Relaxed surfaces of ScNdTe2 (R-3m)

Miller indices refer to the conventional cell with roughly a = 4.3 Å, c = 21.5 Å. A slab's termination, or an adsorbate's site, needn't be the most stable one. Unless it was free, the lattice is the bulk crystal's, which may come from another functional.

A (10-14) slab (5 Nd, 5 Sc and 10 Te atoms), relaxed in r2SCAN:
20
Lattice="4.2914 0 0 0 8.7364 0 0 0 27.9761" pbc="T T F"
Te 0 4.57 7.406
Te 0 8.604 7.625
Nd 2.146 2.256 8.068
Sc 2.146 6.531 8.111
Sc 0 0.021 10.614
Nd 0 4.331 10.654
Te 2.146 6.705 10.9
Te 2.146 2.003 11.104
Te 0 0.069 13.932
Sc 2.146 2.108 13.988
Te 0 4.147 14.045
Nd 2.146 6.476 13.988
Te 2.146 2.213 16.872
Te 2.146 6.248 17.076
Nd 0 8.621 17.322
Sc 0 4.195 17.362
Nd 2.146 1.96 19.908
Sc 2.146 6.421 19.865
Te 0 4.348 20.351
Te 0 8.383 20.57
